Relaxed structures from a DFT study of interstitial H at the (011) twin boundary in MnP-type NiSi

They can include metastable forms and reference structures, such as a clean host or a free molecule. Learned potentials proposed many of the starting structures, and made any amorphous part.

A periodic cell (HNi48Si48), relaxed in r2SCAN:
97
Lattice="10.2221 0 0 0 10.034 0 0 0 11.1379" pbc="T T T"
Si 0.922 0.832 0.448
Si 0.922 4.185 0.448
Si 0.927 7.526 0.447
Si 6.04 7.526 0.45
Si 6.042 0.844 0.453
Si 6.042 4.173 0.453
Ni 7.646 2.509 1.036
Ni 2.528 5.852 1.035
Ni 7.64 5.851 1.03
Ni 2.528 9.2 1.035
Ni 7.64 9.202 1.03
Ni 2.501 2.509 1.065
Ni 5.085 2.508 1.738
Ni 10.196 2.508 1.72
Ni 5.086 5.847 1.713
Ni 10.195 5.856 1.715
Ni 5.086 9.203 1.713
Ni 10.195 9.194 1.715
Si 3.478 0.833 2.315
Si 8.597 0.835 2.303
Si 3.477 4.185 2.315
Si 8.597 4.183 2.303
Si 3.486 7.526 2.299
Si 8.589 7.526 2.299
Si 6.777 2.508 3.237
Si 1.656 5.855 3.229
Si 6.768 5.852 3.228
Si 1.656 9.195 3.229
Si 6.767 9.198 3.228
Si 1.649 2.508 3.252
Ni 0.055 0.83 3.82
Ni 5.167 0.837 3.82
Ni 0.055 4.188 3.82
Ni 5.167 4.182 3.82
Ni 0.052 7.526 3.811
Ni 5.165 7.526 3.816
Ni 2.61 0.829 4.507
Ni 7.728 0.833 4.498
Ni 2.61 4.188 4.507
Ni 7.728 4.184 4.498
Ni 2.612 7.525 4.495
Ni 7.717 7.525 4.496
Si 4.209 2.509 5.078
Si 9.335 2.509 5.079
Si 4.213 5.856 5.085
Si 9.323 5.859 5.084
Si 4.213 9.195 5.085
Si 9.323 9.193 5.084
Si 0.93 0.832 6.018
Si 6.047 0.827 6.006
Si 0.93 4.185 6.018
Si 6.046 4.19 6.005
Si 0.922 7.526 6.002
Si 6.034 7.526 6.014
Ni 2.54 2.51 6.607
Ni 7.654 2.509 6.587
Ni 2.526 5.872 6.598
Ni 7.641 5.864 6.599
Ni 2.527 9.181 6.597
Ni 7.641 9.189 6.599
Ni 5.111 2.508 7.275
Ni 10.204 2.508 7.281
Ni 5.085 5.846 7.285
Ni 10.201 5.862 7.282
Ni 5.085 9.204 7.285
Ni 10.201 9.188 7.282
Si 3.457 0.809 7.857
Si 8.617 0.813 7.852
Si 3.457 4.208 7.858
Si 8.617 4.205 7.852
Si 3.489 7.526 7.877
Si 8.594 7.526 7.876
Si 1.663 2.509 8.798
Si 6.909 2.508 8.751
Si 1.654 5.859 8.803
Si 6.767 5.854 8.798
Si 1.654 9.191 8.803
Si 6.767 9.196 8.798
H 5.021 2.511 8.939
Ni 0.057 0.838 9.387
Ni 5.152 0.835 9.392
Ni 0.057 4.181 9.387
Ni 5.152 4.182 9.391
Ni 0.053 7.526 9.389
Ni 5.166 7.526 9.39
Ni 2.609 0.836 10.07
Ni 7.716 0.838 10.062
Ni 2.609 4.181 10.071
Ni 7.716 4.178 10.062
Ni 2.609 7.525 10.072
Ni 7.72 7.525 10.069
Si 4.174 2.508 10.743
Si 9.33 2.509 10.662
Si 4.209 5.858 10.661
Si 9.322 5.852 10.655
Si 4.208 9.192 10.661
Si 9.322 9.199 10.655

A periodic cell (HNi48Si48), relaxed in r2SCAN:
97
Lattice="10.2221 0 0 0 10.034 0 0 0 11.1379" pbc="T T T"
Si 0.911 0.831 0.479
Si 6.024 0.837 0.477
Si 0.908 4.192 0.482
Si 6.021 4.183 0.47
Si 0.908 7.527 0.468
Si 6.021 7.525 0.472
Ni 2.513 2.514 1.053
Ni 7.62 2.515 1.056
Ni 2.514 5.863 1.062
Ni 7.621 5.853 1.058
Ni 2.515 9.195 1.053
Ni 7.619 9.192 1.058
Ni 5.066 2.509 1.738
Ni 10.178 2.508 1.736
Ni 5.068 5.853 1.741
Ni 10.178 5.859 1.742
Ni 5.069 9.197 1.74
Ni 10.175 9.193 1.74
Si 3.467 0.837 2.318
Si 8.561 0.836 2.314
Si 3.466 4.184 2.325
Si 8.575 4.183 2.325
Si 3.468 7.527 2.328
Si 8.573 7.522 2.327
Si 1.639 2.509 3.248
Si 1.643 9.193 3.243
Si 6.745 2.511 3.251
Si 6.748 5.847 3.253
Si 1.641 5.852 3.256
Si 6.748 9.193 3.256
Ni 0.022 0.831 3.812
Ni 5.147 0.832 3.841
Ni 0.035 4.184 3.835
Ni 5.146 4.184 3.841
Ni 0.036 7.522 3.839
Ni 5.146 7.524 3.844
Ni 2.599 0.837 4.514
Ni 7.694 0.839 4.518
Ni 2.593 4.175 4.524
Ni 7.703 4.176 4.524
Ni 2.593 7.526 4.522
Ni 7.696 7.513 4.522
Si 4.208 2.509 5.102
Si 9.305 2.508 5.101
Si 4.192 5.852 5.112
Si 9.303 5.851 5.108
Si 4.197 9.196 5.112
Si 9.27 9.179 5.088
Si 0.862 0.74 5.934
Si 6.018 0.835 6.041
Si 0.901 4.2 6.024
Si 6.021 4.179 6.039
Si 0.912 7.52 6.032
Si 6.019 7.516 6.039
Ni 2.544 2.513 6.629
Ni 7.624 2.503 6.627
Ni 2.512 5.85 6.628
Ni 7.622 5.848 6.625
Ni 2.513 9.204 6.622
Ni 7.616 9.194 6.627
Ni 5.07 2.51 7.311
Ni 10.179 2.502 7.311
Ni 5.066 5.847 7.309
Ni 10.175 5.86 7.307
Ni 5.074 9.189 7.309
Ni 10.17 9.182 7.3
H 1.347 1.739 7.361
Si 3.502 0.822 7.905
Si 8.57 0.824 7.901
Si 3.462 4.183 7.912
Si 8.575 4.182 7.893
Si 3.465 7.527 7.892
Si 8.568 7.522 7.896
Si 6.757 2.511 8.823
Si 1.636 5.869 8.818
Si 6.748 5.853 8.823
Si 1.634 9.195 8.813
Si 6.751 9.195 8.829
Si 1.625 2.545 8.981
Ni 0.027 0.826 9.425
Ni 5.16 0.838 9.421
Ni 0.031 4.193 9.412
Ni 5.151 4.184 9.415
Ni 0.032 7.529 9.41
Ni 5.148 7.525 9.409
Ni 2.595 0.817 10.096
Ni 7.704 0.836 10.097
Ni 2.603 4.229 10.117
Ni 7.704 4.183 10.092
Ni 2.592 7.532 10.09
Ni 7.701 7.521 10.093
Si 4.196 2.511 10.68
Si 9.303 2.512 10.683
Si 4.205 5.867 10.688
Si 9.304 5.859 10.686
Si 4.204 9.194 10.683
Si 9.3 9.192 10.686

A periodic cell (HNi48Si48), relaxed in r2SCAN:
97
Lattice="10.2221 0 0 0 10.034 0 0 0 11.1379" pbc="T T T"
Si 0.867 0.925 0.512
Si 5.978 0.925 0.513
Si 0.867 4.268 0.514
Si 5.975 4.271 0.512
Si 0.867 7.616 0.514
Si 5.974 7.613 0.511
Ni 2.467 2.598 1.101
Ni 7.578 2.606 1.092
Ni 2.47 5.943 1.097
Ni 7.579 5.943 1.095
Ni 2.467 9.288 1.101
Ni 7.578 9.278 1.091
Ni 5.021 2.596 1.779
Ni 10.135 2.594 1.786
Ni 5.022 5.942 1.778
Ni 10.14 5.941 1.779
Ni 5.02 9.287 1.778
Ni 10.136 9.289 1.785
Si 8.529 0.924 2.334
Si 3.419 0.926 2.367
Si 3.425 4.27 2.364
Si 8.534 4.274 2.363
Si 3.424 7.615 2.364
Si 8.535 7.611 2.363
Si 1.598 2.602 3.298
Si 6.703 2.603 3.284
Si 1.611 5.942 3.289
Si 6.703 5.942 3.286
Si 1.599 9.283 3.298
Si 6.702 9.278 3.282
Ni 0.007 0.925 3.889
Ni 5.094 0.926 3.887
Ni 0.002 4.292 3.872
Ni 5.103 4.271 3.882
Ni 0.002 7.594 3.873
Ni 5.103 7.616 3.882
Ni 2.549 0.925 4.567
Ni 7.606 0.92 4.557
Ni 2.557 4.271 4.564
Ni 7.649 4.276 4.561
Ni 2.557 7.613 4.564
Ni 7.649 7.608 4.561
H 9.116 0.943 5
Si 4.156 2.6 5.154
Si 9.276 2.735 5.201
Si 4.156 5.942 5.152
Si 9.26 5.943 5.161
Si 9.275 9.157 5.197
Si 4.155 9.285 5.154
Si 0.928 0.925 6.132
Si 5.956 0.925 6.1
Si 0.896 4.286 6.094
Si 5.972 4.274 6.081
Si 0.894 7.6 6.093
Si 5.972 7.612 6.081
Ni 2.483 2.611 6.675
Ni 7.57 2.606 6.674
Ni 2.481 5.943 6.674
Ni 7.578 5.943 6.673
Ni 2.482 9.275 6.675
Ni 7.571 9.281 6.673
Ni 5.025 2.604 7.356
Ni 10.141 2.6 7.353
Ni 5.028 5.942 7.353
Ni 10.137 5.941 7.355
Ni 5.024 9.279 7.356
Ni 10.141 9.285 7.352
Si 3.426 0.926 7.939
Si 8.529 0.926 7.944
Si 3.427 4.276 7.949
Si 8.531 4.274 7.949
Si 3.426 7.61 7.949
Si 8.531 7.612 7.948
Si 1.601 2.599 8.871
Si 6.705 2.598 8.873
Si 1.596 5.942 8.873
Si 6.706 5.942 8.872
Si 1.6 9.286 8.87
Si 6.706 9.286 8.872
Ni 5.104 0.926 9.456
Ni 10.216 0.926 9.452
Ni 5.106 4.271 9.457
Ni 10.217 4.269 9.455
Ni 5.106 7.615 9.457
Ni 10.217 7.617 9.455
Ni 2.549 0.925 10.135
Ni 7.66 0.924 10.136
Ni 2.55 4.269 10.14
Ni 7.66 4.271 10.139
Ni 2.55 7.614 10.139
Ni 7.661 7.612 10.138
Si 4.15 2.596 10.723
Si 9.263 2.597 10.722
Si 4.152 5.942 10.721
Si 9.265 5.942 10.723
Si 4.15 9.288 10.722
Si 9.264 9.287 10.722

A periodic cell (HNi48Si48), relaxed in r2SCAN:
97
Lattice="10.2221 0 0 0 10.034 0 0 0 11.1379" pbc="T T T"
Si 1.087 0.942 0.777
Si 6.192 0.942 0.792
Si 1.086 4.268 0.78
Si 6.196 4.284 0.786
Si 6.187 7.626 0.785
Si 1.099 7.593 0.949
Ni 2.69 2.609 1.373
Ni 7.795 2.612 1.373
Ni 2.691 5.944 1.375
Ni 7.792 5.954 1.378
Ni 2.694 9.314 1.389
Ni 7.783 9.3 1.384
Ni 0.13 2.604 2.053
Ni 5.243 2.615 2.056
Ni 0.119 5.906 2.079
Ni 5.24 5.953 2.055
Ni 0.127 9.319 2.06
Ni 5.24 9.3 2.06
Si 3.644 0.946 2.65
Si 8.74 0.944 2.647
Si 3.64 4.278 2.649
Si 3.641 7.625 2.646
Si 8.748 7.626 2.643
Si 8.738 4.271 2.651
Si 1.813 2.61 3.569
Si 6.923 2.611 3.573
Si 1.814 5.945 3.583
Si 6.923 5.954 3.572
Si 1.811 9.306 3.582
Si 6.92 9.3 3.579
Ni 0.207 0.943 4.154
Ni 5.324 0.946 4.16
Ni 0.207 4.276 4.163
Ni 5.322 4.285 4.159
Ni 0.208 7.624 4.154
Ni 5.323 7.623 4.157
Ni 2.77 0.943 4.841
Ni 7.876 0.939 4.842
Ni 2.766 4.277 4.843
Ni 7.876 4.283 4.842
Ni 2.766 7.627 4.837
Ni 7.879 7.626 4.839
Si 4.371 2.615 5.428
Si 9.476 2.61 5.429
Si 4.369 5.954 5.427
Si 9.478 5.953 5.426
Si 4.383 9.3 5.415
Si 9.477 9.3 5.42
Si 1.079 0.945 6.344
Si 1.083 7.628 6.349
Si 6.196 0.943 6.357
Si 1.081 4.284 6.357
Si 6.195 4.29 6.354
Si 6.198 7.626 6.352
Ni 2.686 2.616 6.94
Ni 7.797 2.614 6.945
Ni 2.686 5.954 6.935
Ni 7.797 5.954 6.942
Ni 2.699 9.307 6.912
Ni 7.796 9.305 6.942
Ni 0.129 2.61 7.623
Ni 5.249 2.623 7.623
Ni 0.13 5.96 7.626
Ni 5.242 5.96 7.625
Ni 0.124 9.299 7.615
Ni 5.25 9.296 7.619
Si 8.746 0.941 8.213
Si 3.674 0.958 8.189
Si 3.641 4.286 8.209
Si 8.752 4.285 8.213
Si 3.639 7.63 8.202
Si 8.737 7.628 8.204
Si 1.859 9.395 9.035
Si 1.81 2.616 9.134
Si 6.925 2.62 9.141
Si 1.821 5.938 9.125
Si 6.922 5.958 9.141
Si 6.926 9.302 9.142
Ni 0.208 0.934 9.723
Ni 5.327 0.943 9.728
Ni 0.209 4.289 9.729
Ni 5.321 4.29 9.727
Ni 0.177 7.628 9.73
Ni 5.32 7.636 9.728
Ni 7.87 0.947 10.41
Ni 2.774 0.952 10.402
Ni 2.769 4.276 10.408
Ni 7.878 4.288 10.41
Ni 2.764 7.633 10.411
Ni 7.875 7.627 10.413
H 1.371 8.396 10.473
Si 4.375 2.615 10.997
Si 9.479 2.61 10.993
Si 4.369 5.955 10.994
Si 9.482 5.955 11.013
Si 4.373 9.313 11.002
Si 9.442 9.317 11.008

A periodic cell (HNi48Si48), relaxed in r2SCAN:
97
Lattice="10.2221 0 0 0 10.034 0 0 0 11.1379" pbc="T T T"
Si 0.956 0.819 0.427
Si 6.025 0.823 0.433
Si 0.917 4.181 0.422
Si 6.03 4.18 0.441
Si 0.92 7.526 0.442
Si 6.024 7.521 0.439
H 9.029 1.741 0.964
Ni 2.524 2.509 1.023
Ni 7.635 2.502 1.025
Ni 2.521 5.847 1.026
Ni 7.629 5.859 1.028
Ni 2.529 9.188 1.025
Ni 7.624 9.183 1.034
Ni 0 2.508 1.706
Ni 5.079 2.5 1.707
Ni 5.078 5.845 1.709
Ni 10.19 5.846 1.706
Ni 5.072 9.192 1.708
Ni 10.191 9.201 1.712
Si 3.473 0.833 2.293
Si 3.477 4.177 2.295
Si 8.578 4.198 2.311
Si 3.474 7.515 2.294
Si 8.589 7.519 2.301
Si 8.54 0.741 2.4
Si 1.662 2.507 3.232
Si 6.759 2.506 3.233
Si 6.758 5.849 3.226
Si 1.647 5.85 3.222
Si 1.653 9.194 3.223
Si 6.725 9.177 3.246
Ni 0.053 0.836 3.82
Ni 5.149 0.839 3.816
Ni 0.047 4.175 3.81
Ni 5.157 4.175 3.811
Ni 0.048 7.526 3.812
Ni 5.15 7.513 3.812
Ni 2.603 0.83 4.493
Ni 7.7 0.828 4.523
Ni 2.602 4.182 4.493
Ni 7.713 4.181 4.5
Ni 2.602 7.521 4.49
Ni 7.713 7.519 4.495
Si 4.201 2.509 5.084
Si 9.316 2.508 5.086
Si 4.204 5.846 5.082
Si 9.318 5.851 5.079
Si 4.203 9.192 5.078
Si 9.32 9.191 5.092
Si 0.922 0.835 6.016
Si 6.016 0.835 6.02
Si 0.921 4.182 6.009
Si 6.03 4.181 6.009
Si 0.923 7.526 6.006
Si 6.028 7.521 6.007
Ni 2.52 2.509 6.596
Ni 7.633 2.508 6.599
Ni 2.523 5.853 6.593
Ni 7.633 5.858 6.592
Ni 2.523 9.196 6.594
Ni 7.629 9.193 6.594
Ni 5.075 2.512 7.278
Ni 10.191 2.511 7.281
Ni 5.077 5.851 7.277
Ni 10.192 5.86 7.272
Ni 5.074 9.189 7.275
Ni 10.192 9.192 7.282
Si 3.479 0.836 7.857
Si 8.588 0.83 7.854
Si 3.476 4.181 7.864
Si 8.585 4.19 7.852
Si 3.476 7.524 7.863
Si 8.586 7.526 7.866
Si 1.651 2.51 8.792
Si 6.758 2.51 8.79
Si 1.661 5.865 8.785
Si 6.759 5.857 8.787
Si 1.659 9.192 8.789
Si 6.755 9.19 8.786
Ni 0.05 0.816 9.375
Ni 5.158 0.836 9.375
Ni 0.058 4.229 9.356
Ni 5.159 4.183 9.38
Ni 0.046 7.531 9.383
Ni 5.156 7.521 9.38
Ni 7.705 0.821 10.046
Ni 2.616 0.835 10.051
Ni 2.607 4.181 10.058
Ni 7.708 4.191 10.06
Ni 2.604 7.523 10.063
Ni 7.709 7.527 10.062
Si 9.3 2.542 10.487
Si 4.203 5.851 10.65
Si 4.207 9.193 10.644
Si 4.212 2.509 10.65
Si 9.313 5.867 10.655
Si 9.312 9.194 10.659

A periodic cell (HNi48Si48), relaxed in r2SCAN:
97
Lattice="10.2221 0 0 0 10.034 0 0 0 11.1379" pbc="T T T"
Si 0.917 0.79 0.378
Si 6.028 0.79 0.382
Si 0.911 4.135 0.379
Si 6.061 4.118 0.402
Si 0.902 7.481 0.388
Si 6.026 7.481 0.389
Ni 2.516 2.466 0.968
Ni 7.635 2.452 0.968
Ni 2.51 5.81 0.976
Ni 7.637 5.813 0.972
Ni 2.516 9.149 0.966
Ni 7.628 9.149 0.967
Ni 10.185 2.461 1.646
Ni 10.184 5.804 1.65
Ni 10.185 9.155 1.65
Ni 5.073 2.459 1.651
Ni 5.087 5.802 1.679
Ni 5.074 9.155 1.656
Si 3.468 0.791 2.235
Si 8.583 0.786 2.237
Si 3.466 4.131 2.248
Si 8.583 4.132 2.234
Si 3.47 7.482 2.243
Si 8.585 7.484 2.24
Si 1.64 2.465 3.163
Si 6.758 2.46 3.163
Si 1.642 5.809 3.172
Si 6.77 5.809 3.177
Si 1.643 9.155 3.166
Si 6.756 9.155 3.165
Ni 0.041 0.792 3.75
Ni 5.153 0.799 3.748
Ni 0.04 4.136 3.75
Ni 5.156 4.133 3.75
Ni 0.043 7.483 3.752
Ni 5.152 7.482 3.755
Ni 2.595 0.8 4.428
Ni 7.71 0.791 4.433
Ni 2.595 4.132 4.438
Ni 7.712 4.129 4.431
Ni 2.596 7.485 4.438
Ni 7.711 7.487 4.434
Si 4.2 2.466 5.023
Si 9.31 2.464 5.019
Si 4.198 5.803 5.01
Si 9.307 5.809 5.013
Si 4.201 9.164 5.008
Si 9.31 9.155 5.02
Si 0.903 0.805 5.941
Si 6.027 0.798 5.942
Si 0.906 4.132 5.945
Si 6.031 4.13 5.942
Si 0.913 7.484 5.949
Si 6.028 7.485 5.946
Ni 2.517 2.471 6.539
Ni 7.63 2.461 6.535
Ni 2.514 5.79 6.531
Ni 7.627 5.809 6.531
Ni 2.506 9.203 6.512
Ni 7.627 9.157 6.536
Ni 5.077 2.466 7.218
Ni 10.183 2.463 7.219
Ni 5.082 5.795 7.202
Ni 10.171 5.809 7.207
Ni 5.078 9.166 7.216
Ni 10.18 9.155 7.214
Si 3.487 7.517 7.642
Si 3.473 0.808 7.811
Si 8.583 0.792 7.806
Si 3.475 4.134 7.815
Si 8.579 4.134 7.8
Si 8.574 7.484 7.805
Si 1.643 2.466 8.737
Si 6.762 2.46 8.733
Si 1.607 5.793 8.722
Si 6.761 5.796 8.727
Si 1.647 9.154 8.717
Si 6.756 9.154 8.735
Ni 0.043 0.787 9.32
Ni 5.156 0.8 9.322
Ni 0.034 4.129 9.32
Ni 5.161 4.124 9.328
H 3.759 6.715 9.256
Ni 0.04 7.483 9.316
Ni 5.15 7.476 9.318
Ni 2.597 0.787 10.001
Ni 7.709 0.785 10.003
Ni 2.596 4.141 10.007
Ni 7.715 4.132 10.002
Ni 2.565 7.481 10
Ni 7.707 7.474 10.001
Si 4.197 2.459 10.596
Si 9.312 2.455 10.589
Si 9.313 5.808 10.588
Si 4.208 9.172 10.605
Si 9.309 9.151 10.589
Si 4.246 5.715 10.695

A periodic cell (HNi80Si80), relaxed in r2SCAN with the first 24 atoms held:
161
Lattice="5.111 6.4961 0 -5.111 6.4961 0 0 0 28.746" pbc="T T T"
Ni 1.278 2.086 0
Ni -1.278 2.733 0
Ni -1.278 5.334 0
Ni 3.833 5.334 0
Ni -3.833 5.981 0
Ni 1.278 5.981 0
Ni 1.278 8.582 0
Ni -1.278 9.229 0
Si -0.401 0.762 0.951
Si 0.401 4.01 0.951
Si -0.401 7.258 0.951
Si 0.401 10.507 0.951
Si -2.846 5.54 1.96
Si 2.265 5.54 1.96
Si -2.265 8.788 1.96
Si 2.846 8.788 1.96
Si -0.291 2.292 26.787
Si 0.291 5.54 26.787
Si -0.291 8.788 26.787
Si 0.291 12.036 26.787
Si -2.956 4.011 27.796
Si 2.155 4.01 27.796
Si -2.155 7.258 27.796
Si 2.956 7.258 27.796
Ni -1.218 4.211 2.683
Ni -3.893 7.46 2.683
Ni 1.219 7.46 2.683
Ni -1.218 10.708 2.682
Ni 1.317 3.663 3.068
Ni -1.316 6.911 3.067
Ni 3.796 6.91 3.068
Ni 1.317 10.159 3.068
Si -0.345 2.343 3.837
Si 0.346 5.592 3.836
Si -0.345 8.839 3.836
Si 0.346 12.088 3.837
Si -2.184 3.985 4.784
Si 2.927 3.986 4.785
Si -2.923 7.234 4.784
Si 2.188 7.234 4.785
Ni 1.243 2.687 5.582
Ni -1.24 5.935 5.58
Ni 3.872 5.935 5.582
Ni 1.243 9.183 5.581
Ni -1.314 2.1 5.917
Ni -3.793 5.348 5.916
Ni 1.319 5.348 5.915
Ni -1.315 8.596 5.916
Si 0.367 0.8 6.693
Si -0.362 4.048 6.691
Si 0.366 7.296 6.691
Si -0.362 10.543 6.692
Si -2.192 5.677 7.657
Si 2.921 5.676 7.658
Si -2.914 8.924 7.658
Si 2.196 8.923 7.658
Ni 1.242 4.375 8.431
Ni -1.234 7.625 8.428
Ni 3.876 7.622 8.431
Ni 1.241 10.87 8.43
Ni -1.312 3.79 8.769
Ni -3.793 7.039 8.772
Ni 1.319 7.039 8.77
Ni -1.311 10.286 8.773
Si 0.369 2.49 9.564
Si -0.365 5.74 9.555
Si 0.369 8.986 9.568
Si -0.363 12.234 9.565
Si -2.899 4.133 10.511
Si 2.209 4.129 10.514
Si -2.197 7.386 10.513
Si 2.91 7.38 10.514
Ni -1.236 2.816 11.288
Ni -3.863 6.069 11.285
Ni 1.237 6.065 11.275
Ni -1.235 9.314 11.297
Ni 1.339 2.259 11.661
Ni -1.324 5.51 11.651
Ni 3.778 5.508 11.664
Ni 1.341 8.759 11.664
Si -0.297 0.94 12.394
Si 0.295 4.18 12.403
Si -0.286 7.432 12.408
Si 0.319 10.69 12.382
Si -2.921 5.731 13.384
Si 2.137 5.736 13.374
Si -2.164 8.958 13.404
Si 2.959 8.987 13.408
Ni -3.836 7.653 14.347
Ni -1.251 10.895 14.261
Ni 1.294 3.775 14.374
Ni -1.27 4.404 14.373
Ni -1.27 7.015 14.383
Ni 3.835 7.017 14.375
Ni 1.289 7.654 14.369
Ni 1.285 10.266 14.368
Si -0.386 2.49 15.332
Si 0.414 5.732 15.32
Si -0.399 8.99 15.32
Si 0.506 12.231 15.304
H 3.708 5.64 15.375
Si -2.838 4.19 16.343
Si -2.261 7.458 16.342
Si 2.214 4.175 16.383
Si 2.837 7.493 16.356
Ni 1.21 2.261 17.101
Ni -1.216 5.535 17.061
Ni 3.868 5.524 17.113
Ni 1.202 8.789 17.082
Ni -3.81 6.079 17.438
Ni 1.316 6.087 17.446
Ni -1.322 9.334 17.446
Ni -1.315 2.838 17.456
Si -0.361 0.902 18.235
Si 0.342 4.158 18.238
Si -0.356 7.4 18.227
Si 0.345 10.648 18.23
Si -2.192 5.751 19.165
Si 2.908 5.756 19.2
Si -2.922 9 19.187
Si 2.182 9.002 19.181
Ni -1.245 3.805 19.972
Ni -3.873 7.049 19.968
Ni 1.23 7.054 19.975
Ni -1.243 10.303 19.973
Ni 1.311 4.386 20.321
Ni -1.32 7.633 20.313
Ni 3.786 7.638 20.317
Ni 1.315 10.885 20.314
Si 0.357 2.438 21.088
Si -0.369 5.687 21.088
Si 0.356 8.939 21.088
Si -0.363 12.188 21.091
Si -2.195 4.054 22.054
Si 2.918 4.056 22.055
Si -2.923 7.303 22.051
Si 2.187 7.302 22.055
Ni -1.242 2.106 22.831
Ni -3.874 5.355 22.831
Ni 1.235 5.354 22.831
Ni -1.241 8.603 22.829
Ni 1.312 2.693 23.164
Ni -1.318 5.942 23.164
Ni 3.795 5.941 23.168
Ni 1.311 9.19 23.165
Si 0.368 0.744 23.962
Si -0.372 3.991 23.961
Si 0.367 7.239 23.962
Si -0.371 10.487 23.963
Si -2.902 5.593 24.91
Si 2.208 5.593 24.911
Si -2.211 8.841 24.909
Si 2.9 8.841 24.91
Ni 1.238 3.664 25.678
Ni -1.24 6.913 25.679
Ni 3.871 6.912 25.68
Ni 1.238 10.161 25.679
Ni -1.338 4.212 26.064
Ni -3.774 7.46 26.064
Ni 1.337 7.46 26.064
Ni -1.338 10.709 26.064

A periodic cell (HNi80Si80), relaxed in r2SCAN with the first 24 atoms held:
161
Lattice="5.111 6.4961 0 -5.111 6.4961 0 0 0 28.746" pbc="T T T"
Ni 1.278 2.086 0
Ni -1.278 2.733 0
Ni -1.278 5.334 0
Ni 3.833 5.334 0
Ni -3.833 5.981 0
Ni 1.278 5.981 0
Ni 1.278 8.582 0
Ni -1.278 9.229 0
Si -0.401 0.762 0.951
Si 0.401 4.01 0.951
Si -0.401 7.258 0.951
Si 0.401 10.507 0.951
Si -2.846 5.54 1.96
Si 2.265 5.54 1.96
Si -2.265 8.788 1.96
Si 2.846 8.788 1.96
Si -0.291 2.292 26.787
Si 0.291 5.54 26.787
Si -0.291 8.788 26.787
Si 0.291 12.036 26.787
Si -2.956 4.011 27.796
Si 2.155 4.01 27.796
Si -2.155 7.258 27.796
Si 2.956 7.258 27.796
Ni -1.217 4.212 2.683
Ni -3.892 7.46 2.683
Ni 1.219 7.46 2.683
Ni -1.217 10.708 2.682
Ni 1.317 3.663 3.068
Ni -1.315 6.911 3.068
Ni 3.796 6.911 3.068
Ni 1.317 10.159 3.068
Si -0.345 2.344 3.837
Si 0.347 5.592 3.837
Si -0.345 8.84 3.837
Si 0.347 12.088 3.838
Si -2.184 3.988 4.785
Si 2.928 3.988 4.785
Si -2.922 7.235 4.785
Si 2.189 7.236 4.785
Ni 1.244 2.689 5.581
Ni -1.238 5.937 5.582
Ni 3.872 5.937 5.583
Ni 1.244 9.185 5.583
Ni -1.314 2.102 5.917
Ni -3.791 5.35 5.918
Ni 1.32 5.35 5.917
Ni -1.314 8.599 5.917
Si 0.368 0.803 6.692
Si -0.36 4.049 6.693
Si 0.368 7.298 6.692
Si -0.361 10.546 6.695
Si -2.188 5.678 7.66
Si 2.921 5.679 7.66
Si -2.913 8.929 7.659
Si 2.197 8.928 7.66
Ni 1.243 4.379 8.435
Ni -1.233 7.625 8.429
Ni 3.877 7.627 8.43
Ni 1.244 10.874 8.434
Ni -1.31 3.793 8.772
Ni -3.791 7.042 8.77
Ni 1.32 7.042 8.773
Ni -1.31 10.29 8.774
Si 0.372 2.493 9.563
Si -0.361 5.742 9.569
Si 0.371 8.99 9.569
Si -0.362 12.239 9.562
Si -2.895 4.137 10.516
Si 2.209 4.137 10.518
Si -2.199 7.387 10.512
Si 2.911 7.387 10.514
Ni -1.229 2.823 11.288
Ni -3.865 6.069 11.283
Ni 1.248 6.067 11.293
Ni -1.235 9.32 11.29
Ni 1.342 2.263 11.658
Ni -1.326 5.516 11.668
Ni 3.782 5.516 11.658
Ni 1.346 8.763 11.668
Si -0.291 0.943 12.392
Si 0.301 4.186 12.412
Si -0.295 7.443 12.383
Si 0.304 10.688 12.392
Si -2.949 5.726 13.395
Si 2.176 5.71 13.404
Si -2.159 8.983 13.405
Si 2.971 8.983 13.402
Ni -1.282 7.002 14.348
Ni 1.298 7.644 14.307
Ni -3.831 7.664 14.334
Ni -1.237 10.894 14.325
Ni 1.29 3.776 14.387
Ni -1.276 4.405 14.364
Ni 3.841 7.01 14.364
Ni 1.29 10.264 14.362
Si -0.397 2.482 15.317
Si 0.391 5.758 15.299
Si -0.355 8.919 15.269
Si 0.425 12.256 15.301
H -1.2 10.593 16.2
Si -2.855 4.207 16.333
Si -2.28 7.457 16.306
Si 2.83 7.458 16.312
Si 2.086 4.243 16.412
Ni 1.211 2.277 17.086
Ni -1.229 5.548 17.058
Ni 3.862 5.524 17.061
Ni 1.212 8.785 17.078
Ni -1.325 2.828 17.437
Ni -3.809 6.083 17.436
Ni -1.312 9.349 17.412
Ni 1.296 6.106 17.456
Si -0.362 0.901 18.224
Si -0.371 7.417 18.224
Si 0.308 4.164 18.256
Si 0.374 10.652 18.253
Si -2.197 5.752 19.165
Si 2.909 5.758 19.181
Si -2.924 9.004 19.175
Si 2.185 8.998 19.178
Ni -1.251 3.803 19.979
Ni -3.875 7.052 19.964
Ni 1.227 7.054 19.968
Ni -1.244 10.306 19.957
Ni 1.309 4.386 20.321
Ni -1.327 7.634 20.31
Ni 3.788 7.634 20.31
Ni 1.317 10.881 20.329
Si 0.356 2.436 21.087
Si -0.369 5.691 21.09
Si 0.35 8.935 21.087
Si -0.364 12.188 21.087
Si 2.92 4.053 22.048
Si -2.925 7.3 22.05
Si 2.186 7.301 22.049
Si -2.191 4.054 22.062
Ni -1.242 2.103 22.829
Ni -3.876 5.353 22.832
Ni 1.237 5.353 22.828
Ni -1.243 8.599 22.831
Ni 1.313 2.691 23.161
Ni -1.318 5.94 23.168
Ni 3.793 5.939 23.163
Ni 1.31 9.188 23.162
Si 0.367 0.742 23.961
Si -0.37 3.989 23.962
Si 0.368 7.237 23.962
Si -0.374 10.485 23.961
Si -2.903 5.593 24.912
Si 2.209 5.592 24.908
Si -2.212 8.84 24.91
Si 2.899 8.841 24.909
Ni 1.238 3.664 25.678
Ni -1.24 6.912 25.679
Ni 3.871 6.912 25.678
Ni 1.238 10.16 25.678
Ni -1.338 4.212 26.063
Ni -3.775 7.46 26.064
Ni 1.337 7.46 26.063
Ni -1.338 10.708 26.063
